Relaxed structures from a DFT study of B on C's site at the C core of the basal 30° Shockley partial in SiC (P63mc)

They can include metastable forms and reference structures, such as a clean host or a free molecule. Learned potentials proposed many of the starting structures, and made any amorphous part.

The defect in the dipole's cell (BC447Si448, charge -1), relaxed in r2SCAN:
896
Lattice="19.1785 -20.1684 -0.681 18.2296 20.1684 0.7312 0 0 12.3107" pbc="T T T"
Si 17.156 0.311 0.038
Si 20.817 -2.198 0.133
C 15.429 -0.328 0.103
Si 11.862 0.274 0.062
C 17.268 -17.958 0.192
Si 20.833 -17.332 0.195
C 20.885 -15.442 0.249
C 20.898 -5.353 0.242
Si 19.104 -4.727 0.229
C 19.054 -2.834 0.158
C 24.433 -2.8 0.185
Si 15.486 -2.214 0.193
Si 26.209 -2.137 0.197
C 15.551 -15.436 0.286
Si 19.112 -14.809 0.26
C 19.139 -12.914 0.291
C 24.499 -12.925 0.314
Si 15.584 -12.289 0.325
Si 20.924 -12.289 0.292
C 15.592 -10.406 0.326
C 20.931 -10.398 0.303
Si 17.369 -9.772 0.302
Si 22.713 -9.762 0.324
C 17.363 -7.882 0.285
C 22.706 -7.861 0.317
Si 15.583 -7.261 0.299
Si 20.917 -7.243 0.284
C 15.566 -5.382 0.272
Si 13.783 -4.76 0.316
Si 24.473 -4.696 0.278
C 13.747 -2.884 0.288
Si 10.252 -2.313 0.335
C 13.805 -12.906 0.365
C 10.257 -10.394 0.428
C 26.287 -10.401 0.385
Si 12.037 -9.776 0.377
C 12.033 -7.897 0.358
Si 10.252 -7.288 0.42
Si 26.284 -7.211 0.392
C 10.246 -5.424 0.427
C 26.281 -5.299 0.359
Si 28.07 -9.768 0.451
C 28.066 -7.855 0.477
Si 8.481 -4.784 0.497
Si 29.895 -4.699 0.543
C 8.483 -2.908 0.538
C 31.673 -5.351 0.597
C 29.94 -2.802 0.604
Si 8.659 0.246 0.591
C 3.218 -2.844 0.666
Si 4.998 -2.22 0.651
Si 31.754 -2.192 0.69
C 5.066 -0.326 0.751
C 31.88 -0.298 0.837
Si 3.322 0.313 0.778
Si 35.42 0.32 0.837
Si 30.143 0.343 0.91
C 3.421 2.204 0.873
Si 7.048 2.788 0.938
C 8.838 2.118 0.99
C 30.203 2.241 1.025
Si 33.739 2.845 0.961
C 7.086 4.688 0.996
Si 5.302 5.339 0.964
Si 7.111 7.861 1.04
Si 28.48 2.971 1.142
Si 10.698 5.297 1.121
Si 32.017 5.373 1.07
C 10.689 7.215 1.124
C 28.491 4.826 1.163
Si 26.71 5.42 1.241
C 26.708 7.296 1.232
Si 12.473 7.852 1.205
Si 28.488 7.904 1.173
C 12.464 9.755 1.216
Si 24.927 10.399 1.228
C 24.929 12.279 1.224
Si 12.472 12.922 1.248
C 25 2.252 1.315
C 12.499 4.692 1.261
C 23.184 4.753 1.322
Si 16.077 5.351 1.328
Si 21.404 5.372 1.342
C 16.054 7.25 1.285
C 21.385 7.265 1.31
Si 17.828 7.876 1.305
Si 23.154 7.897 1.285
C 17.819 9.767 1.293
C 23.15 9.776 1.266
Si 14.249 10.389 1.262
Si 19.597 10.399 1.293
C 14.253 12.292 1.282
C 19.604 12.293 1.3
Si 17.828 12.915 1.308
Si 23.16 12.909 1.27
C 17.853 14.805 1.339
C 23.174 14.791 1.302
Si 16.082 15.438 1.339
Si 21.411 15.432 1.337
Si 25.075 0.352 1.437
C 14.338 2.192 1.417
C 19.711 2.217 1.428
Si 12.516 2.789 1.351
Si 17.919 2.837 1.426
Si 23.224 2.864 1.372
C 17.868 4.728 1.359
C 16.132 17.333 1.4
Si 17.922 17.963 1.417
C 23.346 -0.297 1.526
Si 19.814 0.321 1.538
C 18.001 19.859 1.495
C 18.075 -0.321 1.58
Si 14.445 0.295 1.589
C 19.928 -17.959 1.72
Si 18.165 -17.329 1.739
C 16.398 -2.848 1.733
C 21.732 -2.822 1.695
Si 18.151 -2.208 1.686
Si 23.501 -2.181 1.689
C 12.655 -0.351 1.722
C 18.214 -15.44 1.793
Si 16.445 -14.806 1.824
Si 21.791 -14.815 1.797
C 21.817 -12.916 1.829
Si 18.251 -12.29 1.835
C 18.259 -10.403 1.84
Si 20.038 -9.767 1.838
C 14.695 -7.884 1.847
C 20.031 -7.872 1.825
Si 18.247 -7.252 1.816
C 18.227 -5.366 1.781
C 23.582 -5.334 1.819
Si 16.44 -4.737 1.792
Si 21.781 -4.717 1.775
C 27.208 -2.722 1.816
Si 12.829 -2.231 1.806
C 16.47 -12.914 1.855
Si 12.924 -12.276 1.914
Si 23.605 -12.293 1.851
C 12.928 -10.401 1.907
C 23.609 -10.396 1.869
Si 14.702 -9.772 1.867
Si 25.393 -9.759 1.914
C 25.387 -7.847 1.92
Si 12.912 -7.267 1.885
Si 23.597 -7.23 1.861
C 12.893 -5.387 1.871
Si 11.114 -4.758 1.944
Si 27.191 -4.655 1.904
Si 9.364 -9.776 1.977
C 9.361 -7.903 1.965
Si 7.59 -7.276 2.023
Si 28.965 -7.224 2.034
C 7.597 -5.402 2.047
C 11.065 -2.836 1.953
C 28.976 -5.318 2.051
Si 5.839 -4.749 2.106
Si 7.665 -2.258 2.117
Si 29.052 -2.16 2.144
Si 32.582 -4.723 2.16
C 5.873 -2.856 2.165
C 32.632 -2.826 2.228
Si 2.347 -2.208 2.216
C 7.818 -0.366 2.198
Si 34.432 -2.202 2.266
C 2.416 -0.313 2.294
Si 0.665 0.319 2.317
Si 6.023 0.287 2.279
Si 27.637 0.549 2.347
C 34.52 -0.307 2.365
Si 32.762 0.328 2.402
C 6.12 2.176 2.445
Si 4.342 2.82 2.43
C 29.275 -0.294 2.455
C 32.845 2.218 2.496
C 4.391 4.714 2.487
Si 9.781 2.724 2.617
Si 31.092 2.86 2.566
C 9.79 4.647 2.624
C 31.125 4.748 2.615
Si 8.001 5.309 2.558
C 8.007 7.223 2.584
C 27.621 2.368 2.705
Si 29.37 5.418 2.694
C 29.376 7.294 2.704
Si 9.793 7.849 2.652
C 9.786 9.757 2.679
Si 11.569 10.392 2.745
Si 25.853 2.917 2.825
C 25.828 4.79 2.798
Si 13.396 5.331 2.798
Si 24.055 5.397 2.845
C 13.377 7.235 2.761
C 24.044 7.281 2.821
Si 15.155 7.867 2.811
Si 20.494 7.884 2.846
Si 25.818 7.903 2.778
C 15.144 9.761 2.807
C 20.487 9.771 2.83
C 25.815 9.775 2.76
Si 16.926 10.394 2.829
Si 22.263 10.403 2.81
C 11.569 12.301 2.772
C 16.932 12.292 2.843
C 22.268 12.291 2.812
Si 15.153 12.915 2.831
Si 20.496 12.915 2.84
C 11.605 2.138 2.898
C 22.36 2.23 2.93
Si 15.235 2.82 2.945
C 15.192 4.715 2.867
C 20.529 4.737 2.894
Si 18.746 5.361 2.89
C 18.722 7.256 2.85
C 15.178 14.808 2.862
C 20.516 14.802 2.871
Si 18.75 15.436 2.888
C 18.794 17.33 2.946
C 26.057 -0.247 2.99
Si 22.45 0.335 3.047
C 17.039 2.206 2.973
Si 20.578 2.848 2.952
C 15.406 -0.334 3.129
C 20.708 -0.311 3.095
Si 17.15 0.308 3.086
C 19.054 -2.834 3.239
Si 20.816 -2.199 3.213
C 17.268 -17.957 3.269
Si 20.835 -17.333 3.271
C 20.886 -15.442 3.326
Si 19.112 -14.809 3.337
C 15.563 -5.378 3.346
C 20.897 -5.354 3.321
Si 19.104 -4.728 3.308
C 13.743 -2.87 3.335
C 24.45 -2.788 3.261
Si 15.491 -2.221 3.256
Si 26.237 -2.118 3.28
Si 11.796 0.252 3.301
C 15.552 -15.436 3.363
C 13.806 -12.906 3.442
C 19.14 -12.914 3.369
C 24.498 -12.923 3.391
Si 15.584 -12.288 3.401
Si 20.924 -12.289 3.369
C 15.592 -10.406 3.4
C 20.931 -10.398 3.38
Si 17.368 -9.772 3.379
Si 22.713 -9.763 3.401
C 12.032 -7.897 3.435
C 17.362 -7.88 3.361
C 22.705 -7.862 3.395
Si 15.582 -7.26 3.376
Si 20.917 -7.244 3.362
C 26.283 -5.299 3.435
Si 13.782 -4.757 3.384
Si 24.479 -4.69 3.355
C 10.256 -10.392 3.507
C 26.287 -10.402 3.462
Si 12.036 -9.775 3.453
Si 28.07 -9.768 3.528
Si 10.253 -7.286 3.487
Si 26.285 -7.211 3.469
C 10.247 -5.418 3.494
C 28.067 -7.855 3.554
Si 8.478 -4.789 3.586
Si 29.894 -4.701 3.626
C 8.473 -2.917 3.647
Si 10.232 -2.316 3.598
C 31.672 -5.351 3.675
C 3.219 -2.844 3.738
C 29.936 -2.804 3.694
Si 5 -2.22 3.72
Si 31.748 -2.188 3.774
C 5.078 -0.326 3.793
Si 3.327 0.312 3.835
Si 8.593 0.262 3.841
C 31.86 -0.294 3.933
Si 35.422 0.321 3.916
C 3.424 2.203 3.948
Si 30.103 0.351 4.005
Si 7.036 2.802 4.022
Si 33.739 2.845 4.038
Si 5.299 5.343 4.043
C 8.809 2.14 4.085
C 30.205 2.239 4.109
C 7.08 4.696 4.075
Si 32.018 5.374 4.147
Si 7.111 7.86 4.118
C 10.216 -0.506 4.162
Si 28.475 2.927 4.229
C 28.486 4.801 4.245
Si 10.7 5.296 4.195
C 10.69 7.214 4.2
C 12.504 4.692 4.329
Si 26.712 5.415 4.319
C 26.71 7.293 4.31
Si 12.473 7.853 4.283
Si 28.487 7.906 4.251
C 12.464 9.755 4.294
C 23.15 9.776 4.344
Si 14.248 10.39 4.339
Si 24.927 10.4 4.305
C 24.929 12.281 4.301
Si 12.472 12.922 4.326
Si 23.16 12.91 4.346
C 25.001 2.261 4.389
Si 12.536 2.795 4.423
Si 23.226 2.866 4.446
C 17.866 4.726 4.436
C 23.184 4.754 4.399
Si 16.075 5.346 4.405
Si 21.405 5.373 4.419
C 16.053 7.246 4.361
C 21.385 7.266 4.387
Si 17.828 7.875 4.382
Si 23.154 7.897 4.362
C 17.818 9.766 4.37
Si 19.597 10.399 4.37
C 14.253 12.292 4.36
C 19.604 12.293 4.378
Si 17.828 12.915 4.386
C 17.853 14.805 4.418
C 23.174 14.792 4.375
Si 16.082 15.437 4.417
Si 21.411 15.432 4.413
Si 25.116 0.369 4.498
C 14.358 2.192 4.493
C 19.706 2.216 4.506
Si 17.914 2.834 4.504
C 16.132 17.333 4.477
Si 17.922 17.963 4.495
C 23.369 -0.289 4.587
Si 19.799 0.319 4.613
C 18.001 19.859 4.575
C 12.849 -0.367 4.75
C 18.046 -0.32 4.654
Si 14.538 0.295 4.66
C 19.931 -17.96 4.797
Si 18.166 -17.33 4.817
C 16.385 -2.843 4.81
C 21.738 -2.82 4.769
Si 18.143 -2.208 4.763
Si 23.507 -2.174 4.761
C 18.214 -15.441 4.871
Si 16.445 -14.806 4.902
Si 21.788 -14.811 4.876
C 16.47 -12.914 4.933
C 21.816 -12.913 4.906
Si 18.25 -12.29 4.912
Si 23.605 -12.294 4.929
C 18.259 -10.402 4.918
C 23.609 -10.396 4.947
Si 14.707 -9.777 4.945
Si 20.037 -9.767 4.916
C 14.705 -7.896 4.925
C 20.029 -7.872 4.902
Si 18.245 -7.251 4.894
Si 23.597 -7.23 4.937
C 12.928 -5.421 4.946
C 18.223 -5.365 4.858
C 23.584 -5.335 4.893
Si 16.435 -4.736 4.871
Si 21.784 -4.716 4.851
C 27.199 -2.732 4.897
Si 12.877 -2.259 4.883
Si 12.924 -12.275 4.991
C 12.929 -10.4 4.984
Si 25.393 -9.759 4.991
C 9.364 -7.892 5.042
C 25.388 -7.847 4.997
Si 12.929 -7.285 4.962
Si 11.155 -4.836 5.02
Si 27.189 -4.658 4.982
C 11.168 -3.007 5.023
Si 9.366 -9.771 5.054
Si 7.589 -7.277 5.102
Si 28.965 -7.226 5.112
C 7.59 -5.405 5.127
C 28.974 -5.322 5.13
Si 5.83 -4.755 5.184
Si 32.583 -4.724 5.237
C 5.843 -2.869 5.244
Si 7.604 -2.25 5.2
Si 29.023 -2.149 5.223
C 32.637 -2.829 5.303
Si 2.354 -2.208 5.294
Si 34.434 -2.202 5.343
C 7.612 -0.357 5.297
C 2.435 -0.313 5.37
C 34.526 -0.307 5.44
Si 0.674 0.317 5.393
Si 5.928 0.303 5.369
C 29.163 -0.263 5.516
Si 32.774 0.33 5.471
C 6.098 2.19 5.524
Si 4.332 2.832 5.51
C 32.848 2.219 5.573
Si 31.096 2.862 5.64
C 4.386 4.721 5.565
Si 8.003 5.31 5.636
Si 9.801 2.738 5.686
C 9.796 4.655 5.701
C 31.126 4.75 5.691
C 8.007 7.224 5.662
Si 9.793 7.849 5.73
C 27.592 2.372 5.778
Si 29.372 5.42 5.764
C 13.375 7.232 5.838
C 29.377 7.295 5.778
C 9.786 9.757 5.757
C 25.816 9.778 5.837
Si 11.569 10.392 5.823
C 11.569 12.301 5.85
C 10.242 -0.513 5.898
Si 25.838 2.928 5.9
C 15.19 4.715 5.947
C 25.823 4.797 5.878
Si 13.393 5.326 5.88
Si 24.051 5.4 5.923
C 18.723 7.256 5.927
C 24.043 7.284 5.899
Si 15.154 7.865 5.888
Si 20.494 7.884 5.924
Si 25.818 7.904 5.854
C 15.144 9.76 5.884
C 20.487 9.771 5.908
Si 16.925 10.394 5.907
Si 22.263 10.403 5.888
C 16.932 12.291 5.92
C 22.269 12.292 5.889
Si 15.153 12.914 5.908
Si 20.497 12.916 5.917
C 15.179 14.807 5.94
C 20.518 14.803 5.948
C 25.951 -0.285 6.047
C 11.637 2.155 5.951
C 22.363 2.23 6.006
Si 15.233 2.821 6.032
Si 20.58 2.847 6.028
C 20.53 4.737 5.97
Si 18.746 5.36 5.966
Si 18.751 15.436 5.966
C 18.797 17.331 6.023
Si 22.461 0.335 6.112
Si 27.591 0.553 6.142
C 17.037 2.207 6.056
C 15.399 -0.329 6.239
C 20.715 -0.311 6.163
Si 11.874 0.26 6.196
Si 17.147 0.31 6.185
C 17.268 -17.958 6.347
C 19.056 -2.834 6.312
C 24.434 -2.8 6.34
Si 15.491 -2.218 6.35
Si 20.819 -2.199 6.287
Si 20.834 -17.332 6.35
C 15.551 -15.436 6.441
C 20.885 -15.442 6.404
Si 19.112 -14.809 6.415
C 19.14 -12.914 6.446
Si 20.924 -12.289 6.447
C 17.362 -7.88 6.44
Si 20.918 -7.243 6.439
C 15.563 -5.378 6.427
C 20.898 -5.354 6.397
Si 19.105 -4.728 6.384
Si 24.473 -4.696 6.433
C 13.743 -2.864 6.432
Si 26.209 -2.137 6.352
C 13.805 -12.906 6.52
C 24.5 -12.925 6.469
Si 15.584 -12.289 6.48
C 15.592 -10.406 6.48
C 20.931 -10.398 6.458
C 26.287 -10.402 6.539
Si 12.036 -9.776 6.531
Si 17.368 -9.772 6.458
Si 22.713 -9.762 6.479
C 12.032 -7.897 6.511
C 22.706 -7.861 6.473
Si 15.581 -7.26 6.455
Si 26.284 -7.211 6.547
C 26.281 -5.299 6.514
Si 13.781 -4.754 6.469
Si 10.254 -2.315 6.498
C 10.257 -10.394 6.583
Si 28.07 -9.768 6.606
C 28.066 -7.855 6.632
Si 10.253 -7.284 6.574
C 10.249 -5.414 6.579
Si 8.481 -4.783 6.653
Si 29.895 -4.699 6.699
C 8.486 -2.905 6.692
Si 8.668 0.249 6.749
C 31.673 -5.351 6.752
C 3.218 -2.844 6.821
C 29.94 -2.802 6.759
Si 4.998 -2.22 6.806
Si 31.754 -2.192 6.845
C 5.069 -0.326 6.904
Si 3.323 0.313 6.932
C 31.88 -0.298 6.992
Si 35.42 0.32 6.993
C 3.422 2.203 7.028
Si 30.143 0.343 7.066
C 8.843 2.118 7.143
Si 7.05 2.787 7.093
Si 33.739 2.845 7.117
Si 5.303 5.338 7.12
C 30.203 2.241 7.181
C 7.087 4.687 7.151
Si 32.017 5.373 7.225
Si 7.111 7.861 7.196
Si 28.48 2.971 7.297
C 28.491 4.826 7.319
Si 10.697 5.298 7.278
C 10.689 7.215 7.279
Si 28.488 7.904 7.328
C 12.497 4.69 7.41
Si 26.71 5.42 7.396
C 16.054 7.25 7.437
C 26.708 7.296 7.387
Si 12.473 7.852 7.361
Si 23.154 7.897 7.44
C 12.464 9.755 7.371
C 17.819 9.767 7.448
C 23.15 9.776 7.422
Si 14.249 10.389 7.417
Si 19.597 10.399 7.448
Si 24.927 10.399 7.384
C 14.253 12.291 7.437
C 24.928 12.28 7.379
Si 12.472 12.922 7.403
Si 23.159 12.909 7.426
C 25 2.252 7.47
Si 12.518 2.788 7.508
Si 23.224 2.864 7.527
C 17.868 4.728 7.512
C 23.183 4.753 7.477
Si 16.077 5.352 7.481
Si 21.404 5.372 7.498
C 21.385 7.265 7.465
Si 17.828 7.876 7.459
C 19.604 12.293 7.455
Si 17.828 12.915 7.464
C 17.853 14.805 7.495
C 23.173 14.792 7.457
Si 16.081 15.438 7.494
Si 21.411 15.432 7.493
Si 25.075 0.352 7.592
C 14.34 2.194 7.579
C 19.711 2.217 7.581
Si 17.919 2.837 7.581
C 16.132 17.333 7.555
Si 17.922 17.963 7.572
C 18.075 -0.321 7.722
C 23.346 -0.297 7.681
Si 19.814 0.32 7.686
C 18 19.859 7.65
C 21.732 -2.822 7.85
Si 18.151 -2.209 7.839
Si 23.501 -2.181 7.844
C 12.661 -0.349 7.816
Si 14.451 0.296 7.758
C 19.928 -17.959 7.875
Si 18.166 -17.329 7.894
C 18.214 -15.44 7.949
C 18.227 -5.366 7.935
Si 16.441 -4.738 7.949
Si 21.781 -4.717 7.93
C 16.399 -2.848 7.886
Si 16.445 -14.806 7.979
Si 21.791 -14.815 7.953
C 16.47 -12.914 8.01
C 21.817 -12.915 7.984
Si 18.251 -12.29 7.99
Si 23.605 -12.293 8.006
C 18.26 -10.403 7.995
C 23.609 -10.395 8.024
Si 14.702 -9.772 8.022
Si 20.038 -9.767 7.994
C 14.695 -7.884 8.002
C 20.031 -7.872 7.98
Si 12.912 -7.268 8.038
Si 18.247 -7.252 7.972
Si 23.597 -7.23 8.016
C 12.893 -5.389 8.021
C 23.582 -5.334 7.975
C 27.208 -2.721 7.972
Si 12.831 -2.227 7.971
Si 12.924 -12.276 8.069
C 12.928 -10.401 8.062
Si 9.364 -9.775 8.13
Si 25.393 -9.759 8.069
C 9.361 -7.902 8.117
C 25.387 -7.847 8.075
Si 11.116 -4.756 8.103
Si 27.191 -4.655 8.059
C 11.068 -2.832 8.111
Si 7.59 -7.276 8.178
Si 28.965 -7.224 8.189
C 7.597 -5.402 8.201
C 28.976 -5.318 8.206
Si 5.84 -4.749 8.261
Si 32.582 -4.723 8.315
C 5.874 -2.856 8.319
Si 7.667 -2.257 8.275
Si 29.052 -2.16 8.299
C 7.818 -0.365 8.35
C 32.632 -2.826 8.383
Si 2.347 -2.208 8.371
Si 34.431 -2.202 8.422
C 2.416 -0.313 8.448
Si 6.024 0.288 8.432
C 34.52 -0.307 8.521
Si 0.665 0.319 8.471
Si 27.636 0.549 8.503
C 29.275 -0.294 8.61
Si 32.762 0.329 8.557
C 6.121 2.177 8.599
Si 4.343 2.82 8.585
C 4.391 4.715 8.643
C 32.845 2.218 8.651
Si 31.092 2.86 8.722
Si 7.999 5.313 8.715
C 8.005 7.226 8.74
Si 9.779 2.734 8.774
C 9.784 4.655 8.78
C 31.125 4.748 8.77
Si 29.37 5.418 8.85
Si 9.792 7.849 8.808
C 9.786 9.757 8.835
C 27.621 2.368 8.86
C 13.375 7.233 8.915
C 29.376 7.294 8.859
Si 25.818 7.903 8.933
C 25.815 9.776 8.915
Si 11.569 10.392 8.901
C 11.569 12.301 8.927
C 11.588 2.159 9.033
Si 25.852 2.917 8.98
C 15.195 4.722 9.018
C 20.529 4.737 9.048
C 25.828 4.79 8.953
Si 13.394 5.326 8.956
Si 18.745 5.36 9.045
Si 24.054 5.397 9
C 18.722 7.256 9.005
C 24.043 7.281 8.976
Si 15.154 7.865 8.965
Si 20.493 7.884 9.001
C 15.144 9.76 8.962
C 20.487 9.771 8.985
Si 16.926 10.394 8.984
Si 22.263 10.403 8.965
C 16.932 12.292 8.998
C 22.268 12.291 8.967
Si 15.153 12.915 8.986
Si 20.496 12.915 8.995
C 15.178 14.808 9.018
C 20.516 14.802 9.026
Si 18.75 15.436 9.043
C 26.057 -0.248 9.146
C 17.046 2.209 9.127
C 22.36 2.23 9.085
Si 15.243 2.83 9.105
Si 20.578 2.847 9.107
C 18.794 17.33 9.101
C 20.705 -0.311 9.247
Si 17.162 0.31 9.234
Si 22.448 0.335 9.201
C 15.437 -0.332 9.266
C 17.268 -17.957 9.424
Si 20.835 -17.333 9.426
C 19.053 -2.834 9.394
C 24.45 -2.787 9.417
Si 15.486 -2.218 9.412
Si 20.814 -2.198 9.368
Si 26.237 -2.118 9.435
Si 11.779 0.272 9.426
C 15.552 -15.436 9.518
C 20.885 -15.442 9.482
Si 19.112 -14.809 9.492
C 19.139 -12.914 9.524
C 24.497 -12.921 9.547
Si 20.924 -12.289 9.524
C 20.931 -10.398 9.535
Si 17.369 -9.773 9.535
C 17.364 -7.883 9.516
Si 15.584 -7.263 9.532
Si 20.917 -7.243 9.517
C 15.568 -5.385 9.501
C 20.897 -5.354 9.476
Si 13.786 -4.764 9.535
Si 19.103 -4.727 9.463
Si 24.479 -4.69 9.511
C 13.752 -2.895 9.476
C 13.806 -12.906 9.597
Si 15.584 -12.289 9.556
C 15.593 -10.406 9.555
C 26.286 -10.401 9.617
Si 12.037 -9.776 9.608
Si 22.713 -9.763 9.557
C 12.033 -7.898 9.589
C 22.705 -7.862 9.551
Si 10.253 -7.289 9.641
Si 26.285 -7.211 9.624
C 10.246 -5.424 9.646
C 26.283 -5.299 9.59
C 10.256 -10.392 9.661
Si 28.07 -9.768 9.683
C 28.067 -7.854 9.709
Si 8.478 -4.789 9.741
C 31.673 -5.351 9.83
Si 29.894 -4.701 9.781
C 8.471 -2.919 9.801
C 29.936 -2.804 9.849
Si 10.232 -2.311 9.764
C 3.218 -2.844 9.893
Si 5 -2.22 9.875
Si 31.748 -2.188 9.93
C 5.075 -0.325 9.946
Si 3.326 0.312 9.989
Si 8.583 0.264 10.001
C 31.86 -0.294 10.088
Si 35.422 0.321 10.071
C 3.424 2.203 10.103
Si 30.103 0.351 10.161
C 8.806 2.145 10.241
Si 7.036 2.804 10.179
Si 33.739 2.845 10.194
C 7.077 4.699 10.231
Si 5.298 5.344 10.198
C 10.189 -0.509 10.31
C 30.205 2.239 10.265
Si 32.018 5.374 10.302
Si 7.109 7.862 10.273
Si 28.475 2.927 10.384
C 28.486 4.802 10.4
Si 10.701 5.295 10.352
C 10.69 7.215 10.355
Si 12.473 7.852 10.438
Si 28.487 7.906 10.406
C 12.465 9.755 10.449
C 25 2.261 10.545
C 12.502 4.686 10.484
Si 26.712 5.414 10.474
C 16.053 7.248 10.517
C 21.385 7.265 10.542
C 26.709 7.293 10.465
Si 17.827 7.876 10.537
Si 23.154 7.897 10.517
C 17.819 9.766 10.525
C 23.15 9.776 10.499
Si 14.249 10.389 10.495
Si 19.597 10.399 10.526
Si 24.927 10.4 10.461
C 14.253 12.291 10.515
C 19.604 12.293 10.533
C 24.929 12.281 10.456
Si 12.472 12.922 10.481
Si 17.828 12.915 10.542
Si 23.16 12.91 10.501
C 23.174 14.792 10.53
C 14.379 2.219 10.646
Si 12.535 2.774 10.58
Si 23.225 2.866 10.602
C 17.866 4.727 10.591
C 23.183 4.754 10.554
Si 16.075 5.349 10.561
Si 21.404 5.373 10.575
C 17.853 14.805 10.573
Si 16.082 15.437 10.572
Si 21.411 15.432 10.568
C 16.132 17.333 10.633
C 23.367 -0.289 10.742
Si 25.114 0.369 10.653
C 19.708 2.216 10.661
Si 17.916 2.834 10.66
Si 17.922 17.963 10.65
C 18.001 19.859 10.729
C 18.05 -0.318 10.81
Si 14.574 0.308 10.812
Si 19.8 0.32 10.769
C 21.736 -2.82 10.925
Si 18.14 -2.207 10.919
Si 23.506 -2.174 10.916
B 12.852 -0.361 10.894
C 19.931 -17.96 10.953
Si 18.166 -17.33 10.972
C 18.214 -15.44 11.026
Si 21.788 -14.81 11.031
Si 18.245 -7.252 11.05
C 18.223 -5.364 11.014
C 23.583 -5.334 11.049
Si 16.434 -4.736 11.026
Si 21.783 -4.716 11.007
C 16.384 -2.843 10.966
Si 12.871 -2.275 11.038
Si 16.445 -14.806 11.057
C 16.469 -12.914 11.088
C 21.815 -12.913 11.062
Si 12.924 -12.275 11.147
Si 18.251 -12.29 11.068
Si 23.604 -12.293 11.085
C 12.928 -10.4 11.14
C 18.259 -10.403 11.073
C 23.609 -10.395 11.103
Si 14.707 -9.778 11.1
Si 20.037 -9.767 11.071
Si 25.393 -9.759 11.147
C 14.706 -7.898 11.08
C 20.03 -7.872 11.058
Si 12.93 -7.287 11.117
Si 23.597 -7.23 11.092
C 12.928 -5.426 11.101
Si 27.189 -4.658 11.137
C 27.199 -2.731 11.052
Si 9.366 -9.772 11.209
C 9.364 -7.894 11.197
C 25.388 -7.846 11.153
Si 11.149 -4.846 11.176
C 11.152 -3.032 11.182
Si 7.589 -7.277 11.258
Si 28.965 -7.226 11.267
C 7.589 -5.407 11.282
C 28.973 -5.322 11.285
Si 5.83 -4.755 11.34
Si 32.583 -4.724 11.392
C 5.841 -2.869 11.399
Si 2.354 -2.208 11.449
Si 7.603 -2.249 11.355
Si 29.023 -2.149 11.378
C 32.637 -2.828 11.459
Si 34.434 -2.202 11.498
C 7.597 -0.355 11.453
C 2.435 -0.313 11.525
Si 0.674 0.317 11.549
Si 5.92 0.305 11.525
C 34.527 -0.307 11.596
Si 32.774 0.33 11.626
C 29.163 -0.263 11.671
C 6.095 2.192 11.68
C 32.848 2.22 11.728
Si 4.331 2.833 11.665
C 4.384 4.723 11.721
Si 9.798 2.747 11.848
Si 31.096 2.862 11.796
C 31.126 4.75 11.847
Si 8.001 5.314 11.791
C 8.005 7.227 11.818
C 27.592 2.372 11.934
C 9.789 4.662 11.857
Si 29.371 5.42 11.919
C 29.377 7.295 11.933
Si 9.793 7.849 11.885
C 9.786 9.757 11.912
C 25.822 4.797 12.033
Si 13.392 5.323 12.033
C 13.374 7.231 11.994
Si 15.153 7.864 12.044
Si 25.818 7.904 12.01
C 15.144 9.76 12.04
C 25.816 9.778 11.992
Si 11.569 10.392 11.978
Si 22.263 10.403 12.043
C 11.569 12.301 12.005
C 22.269 12.292 12.045
C 10.222 -0.508 12.071
C 11.616 2.184 12.126
Si 25.838 2.928 12.055
C 15.193 4.721 12.107
C 20.53 4.737 12.126
Si 18.746 5.36 12.122
Si 24.051 5.4 12.078
C 18.722 7.256 12.083
C 24.042 7.284 12.054
Si 20.494 7.884 12.079
C 20.487 9.771 12.063
Si 16.925 10.394 12.062
C 16.932 12.291 12.075
Si 15.153 12.914 12.064
Si 20.497 12.916 12.072
C 15.179 14.807 12.095
C 20.518 14.803 12.103
Si 18.751 15.436 12.121
C 25.95 -0.285 12.202
C 17.043 2.209 12.213
C 22.363 2.23 12.162
Si 15.238 2.826 12.181
Si 20.58 2.847 12.184
C 18.797 17.331 12.179
C 20.713 -0.311 12.321
Si 22.46 0.335 12.269
Si 27.591 0.553 12.297
